Relaxed point defects in Y3IrO6 (R-3)

Each is one defect in a periodic cell, named by the atoms that it adds and removes. Nearby atoms may have rearranged, and its site needn't be the most stable one. Unless it was free, the lattice is the bulk crystal's, which may come from another functional.

One interstitial Mg atom (Ir6MgO36Y18, charge +2), relaxed in HSE06:
61
Lattice="4.8345 -8.3737 0 -4.8345 -8.3737 0 0 0 -9.9957" pbc="T T T"
Ir -4.832 -8.374 -9.904
O -1.245 -12.471 -9.399
O 1.759 -11.591 -9.399
O -0.505 -9.433 -9.399
O 3.257 -8.128 -8.607
O -3.829 -7.134 -8.603
O 0.58 -1.495 -8.614
Y 0.923 -7.78 -8.547
Y -2.361 -5.281 -8.546
Y 1.443 -3.689 -8.546
Ir 0.003 -11.166 -8.356
Y -0.9 -14.266 -8.233
Y 3.137 -10.395 -8.224
Y -2.23 -8.838 -8.226
O -1.039 -7.009 -7.785
O 1.759 -5.773 -7.781
O -0.713 -3.968 -7.781
O 0.649 -12.918 -7.371
O -1.838 -10.853 -7.367
O 1.193 -9.727 -7.367
Mg -4.831 -8.372 -7.213
Ir 0.001 -5.583 -6.697
O -0.623 -15.091 -6.046
O 3.716 -9.745 -6.046
O -3.083 -8.662 -6.044
O 0.671 -7.207 -5.611
O -1.739 -5.352 -5.612
O 1.072 -4.192 -5.612
Y 0.859 -13.403 -5.218
Y -2.367 -10.79 -5.215
Y 1.509 -9.303 -5.215
Ir -4.833 -8.375 -4.838
Y -1.506 -7.435 -4.801
Y 2.361 -5.963 -4.804
Y -0.849 -3.352 -4.802
O -1.094 -12.559 -4.469
O 1.756 -11.418 -4.472
O -0.657 -9.519 -4.469
O 2.976 -8.056 -3.997
O -3.629 -6.922 -3.995
O 0.654 -1.77 -3.995
Ir 0.002 -11.165 -3.393
O -1.171 -7.037 -2.664
O 1.848 -5.871 -2.666
O -0.671 -3.842 -2.665
O 0.643 -12.826 -2.323
O -1.758 -10.89 -2.324
O 1.12 -9.78 -2.325
Y 2.508 -7.979 -1.881
Y -3.328 -6.555 -1.881
Y 0.825 -2.214 -1.88
Ir 0.002 -5.583 -1.667
Y -1.534 -12.975 -1.523
Y 2.338 -11.59 -1.522
Y -0.799 -8.932 -1.523
O -0.656 -15.069 -0.959
O 3.715 -9.778 -0.968
O -3.053 -8.643 -0.965
O 0.729 -7.326 -0.686
O -1.872 -5.341 -0.685
O 1.148 -4.083 -0.685

One interstitial Mg atom (Ir6MgO36Y18, charge +1, atomic moments summing to 1 μB), loosely relaxed in HSE06:
61
Lattice="4.8345 -8.3737 0 -4.8345 -8.3737 0 0 0 -9.9957" pbc="T T T"
Ir 0 -0.014 -9.832
O -1.281 -12.445 -9.435
O 1.75 -11.575 -9.433
O -0.563 -9.408 -9.396
O 3.187 -8.149 -8.636
Y -2.37 -5.295 -8.591
Y 1.447 -3.684 -8.575
O 0.586 -1.542 -8.614
Y 0.894 -7.815 -8.548
O -3.85 -7.175 -8.501
Ir -0.015 -11.152 -8.4
Y -0.931 -14.316 -8.327
Y 3.158 -10.384 -8.252
Y -2.296 -8.837 -8.211
O 1.704 -5.789 -7.916
O -0.706 -4.025 -7.858
O -1.068 -7.029 -7.786
O 0.658 -12.907 -7.507
O -1.843 -10.848 -7.372
O 1.157 -9.743 -7.375
Mg 4.739 -8.312 -6.751
Ir 0.015 -5.607 -6.75
O -0.771 -14.87 -6.196
O 3.605 -9.906 -6.152
O -3.016 -8.662 -5.862
O -1.741 -5.355 -5.69
O 1.122 -4.23 -5.684
O 0.737 -7.222 -5.629
Y 0.808 -13.315 -5.384
Y -2.315 -10.806 -5.23
Y 1.598 -9.319 -5.245
Y -0.861 -3.415 -4.886
Y -1.439 -7.396 -4.824
Y 2.404 -5.955 -4.822
O 1.75 -11.423 -4.468
O -0.588 -9.533 -4.516
O -1.083 -12.548 -4.431
Ir -4.483 -8.414 -4.258
O -3.614 -6.63 -4.085
O 0.642 -2.005 -4.07
O 3.201 -8.073 -3.861
Ir 0.011 -11.149 -3.374
O -1.197 -7.052 -2.682
O 1.849 -5.899 -2.668
O -0.706 -3.863 -2.694
O -1.772 -10.849 -2.337
O 1.134 -9.751 -2.322
O 0.601 -12.792 -2.236
Y -3.372 -6.556 -1.919
Y 0.802 -2.195 -1.904
Y 2.533 -7.98 -1.809
Ir -0.016 -5.588 -1.694
Y -1.559 -12.947 -1.54
Y 2.331 -11.591 -1.538
Y -0.81 -8.916 -1.512
O -0.652 -15.037 -0.866
O 3.729 -9.794 -0.933
O -3.036 -8.624 -0.874
O 0.701 -7.325 -0.691
O -1.899 -5.361 -0.727
O 1.119 -4.067 -0.731

One interstitial Mg atom (Ir6MgO36Y18), loosely relaxed in HSE06:
61
Lattice="4.8345 -8.3737 0 -4.8345 -8.3737 0 0 0 -9.9957" pbc="T T T"
O -1.16 -12.791 -9.339
O 1.833 -11.536 -9.31
O -0.62 -9.484 -9.342
O 3.098 -8.115 -9.006
O -3.772 -6.977 -9
O 0.616 -1.569 -8.813
Y 1.514 -3.779 -8.6
Y 0.853 -7.837 -8.532
Y -2.385 -5.21 -8.48
Ir -0.015 -11.243 -8.375
Y 3.291 -10.271 -8.208
Y -2.421 -8.779 -8.21
Y -0.832 -14.578 -8.004
O -1.083 -6.977 -7.863
O -0.628 -3.957 -7.842
O 1.806 -5.871 -7.744
O -1.87 -10.915 -7.462
O 1.138 -9.769 -7.422
O 0.596 -12.979 -7.316
Ir 0.009 -5.604 -6.772
O 3.559 -9.955 -6.083
O -2.82 -8.688 -6.075
O -0.577 -15.229 -5.761
O 0.621 -7.254 -5.707
O -1.753 -5.342 -5.743
O 1.083 -4.23 -5.671
Mg 0.169 -0.45 -5.44
Y -2.281 -10.822 -5.314
Y 1.48 -9.377 -5.284
Y 0.863 -13.337 -5.166
Y -1.47 -7.431 -4.807
Y 2.223 -5.96 -4.753
Y -0.834 -3.41 -4.847
O -1.102 -12.512 -4.485
O 1.773 -11.424 -4.391
O -0.635 -9.563 -4.419
O 0.745 -1.924 -4.159
O 2.59 -8.076 -3.936
O -3.328 -6.611 -3.893
Ir -0.417 -15.561 -3.674
Ir 0.015 -11.195 -3.311
O -0.65 -3.882 -2.699
O -1.064 -7.103 -2.618
O 1.813 -5.861 -2.605
O -1.721 -10.971 -2.234
O 0.677 -12.791 -2.148
O 1.079 -9.883 -2.132
Y 0.86 -2.266 -2.012
Y 2.355 -8.061 -1.807
Y -3.121 -6.503 -1.762
Ir 0.021 -5.583 -1.643
O -0.522 -15.35 -1.509
Y -1.478 -13.06 -1.507
Y -0.842 -9.01 -1.458
Y 2.411 -11.592 -1.449
O 3.773 -9.833 -1.105
O -3.037 -8.693 -1.09
O 1.199 -4.084 -0.728
O 0.635 -7.325 -0.634
O -1.776 -5.249 -0.597
Ir 0.025 -0.051 -0.088

One interstitial Mg atom (Ir6MgO36Y18, charge -1, atomic moments summing to 0.9 μB), loosely relaxed in HSE06:
61
Lattice="4.8345 -8.3737 0 -4.8345 -8.3737 0 0 0 -9.9957" pbc="T T T"
Ir 0.012 -0.035 -9.956
O -1.195 -12.652 -9.355
O 1.83 -11.547 -9.325
O -0.6 -9.459 -9.344
O 3.1 -8.171 -8.893
O -3.727 -7.017 -8.902
O 0.655 -1.639 -8.832
Y 1.513 -3.754 -8.621
Y 0.876 -7.844 -8.534
Y -2.37 -5.234 -8.496
Ir -0.006 -11.218 -8.376
Y -0.848 -14.531 -8.156
Y 3.291 -10.309 -8.216
Y -2.398 -8.795 -8.211
O -1.064 -6.988 -7.878
O -0.628 -3.984 -7.857
O 1.78 -5.854 -7.82
O 0.617 -12.96 -7.37
O -1.853 -10.91 -7.442
O 1.169 -9.77 -7.419
Ir 0.019 -5.619 -6.782
O 3.57 -10.014 -6.092
O -2.803 -8.696 -6.078
O -0.637 -15.149 -5.992
O 0.643 -7.269 -5.717
O -1.745 -5.369 -5.744
O 1.099 -4.259 -5.669
Mg 0.161 -0.453 -5.54
Y -2.28 -10.837 -5.301
Y 1.487 -9.41 -5.284
Y 0.825 -13.401 -5.219
Y -1.455 -7.436 -4.792
Y 2.293 -6.009 -4.793
Y -0.827 -3.445 -4.843
O -1.086 -12.517 -4.483
O 1.757 -11.47 -4.412
O -0.627 -9.562 -4.43
O 0.744 -1.948 -4.175
O 2.612 -8.136 -3.951
O -3.31 -6.626 -3.899
Ir -0.366 -15.676 -3.739
Ir 0.016 -11.188 -3.313
O -0.663 -3.858 -2.686
O -1.093 -7.098 -2.604
O 1.802 -5.858 -2.646
O -1.729 -10.922 -2.247
O 0.656 -12.777 -2.145
O 1.09 -9.863 -2.135
Y 0.851 -2.218 -2.012
Y 2.444 -8.011 -1.807
Y -3.253 -6.519 -1.751
Ir 0.012 -5.582 -1.657
Y -1.5 -13.056 -1.509
Y 2.394 -11.588 -1.454
Y -0.824 -8.978 -1.458
O 3.764 -9.814 -1.029
O -3.052 -8.67 -1.015
O -0.673 -15.107 -0.938
O 1.183 -4.069 -0.757
O 0.67 -7.318 -0.651
O -1.815 -5.28 -0.631

One interstitial Mg atom (Ir6MgO36Y18, charge -2), loosely relaxed in HSE06:
61
Lattice="4.8345 -8.3737 0 -4.8345 -8.3737 0 0 0 -9.9957" pbc="T T T"
Ir 4.833 -8.371 -9.923
O -1.223 -12.544 -9.368
O 1.805 -11.535 -9.377
O -0.56 -9.418 -9.431
O -3.779 -6.959 -8.889
O 0.631 -1.654 -8.896
O 3.127 -8.125 -8.816
Y 0.882 -7.813 -8.678
Y -2.372 -5.232 -8.566
Y 1.497 -3.711 -8.537
Ir -0.003 -11.148 -8.41
Y -0.884 -14.42 -8.26
Y 3.268 -10.302 -8.252
Y -2.401 -8.769 -8.307
O -1.057 -6.983 -7.933
O 1.721 -5.837 -7.889
O -0.669 -3.968 -7.918
O 1.184 -9.696 -7.476
O 0.642 -12.89 -7.446
O -1.833 -10.825 -7.431
Ir -0.027 -5.589 -6.819
O -3.036 -8.61 -6.218
O -0.77 -14.841 -6.138
O 3.581 -9.981 -6.121
O -1.779 -5.325 -5.753
O 1.054 -4.183 -5.759
Mg 4.533 -8.311 -5.717
O 0.58 -7.198 -5.692
Y 0.774 -13.329 -5.307
Y -2.382 -10.688 -5.271
Y 1.457 -9.342 -5.334
Y 2.281 -5.951 -4.885
Y -1.594 -7.402 -4.817
Y -0.864 -3.406 -4.809
O -1.148 -12.503 -4.47
O 1.718 -11.425 -4.478
O -0.609 -9.557 -4.524
O 2.78 -8.04 -4.216
O -3.569 -6.558 -3.963
O 0.73 -2.183 -3.923
Ir -3.837 -8.571 -3.692
Ir -0.007 -11.171 -3.354
O -1.122 -7.001 -2.683
O 1.87 -5.876 -2.721
O -0.746 -3.881 -2.625
O 1.132 -9.805 -2.295
O 0.593 -12.772 -2.164
O -1.694 -10.914 -2.174
Y 2.59 -8.022 -2.066
Y -3.349 -6.576 -1.818
Y 0.842 -2.194 -1.773
Ir 0.025 -5.597 -1.692
Y -0.835 -8.911 -1.57
Y -1.556 -13.013 -1.49
Y 2.329 -11.584 -1.487
O -0.711 -15.08 -0.953
O 3.689 -9.795 -0.935
O 0.785 -7.369 -0.813
O -2.937 -8.619 -0.731
O -1.816 -5.326 -0.687
O 1.19 -4.142 -0.673
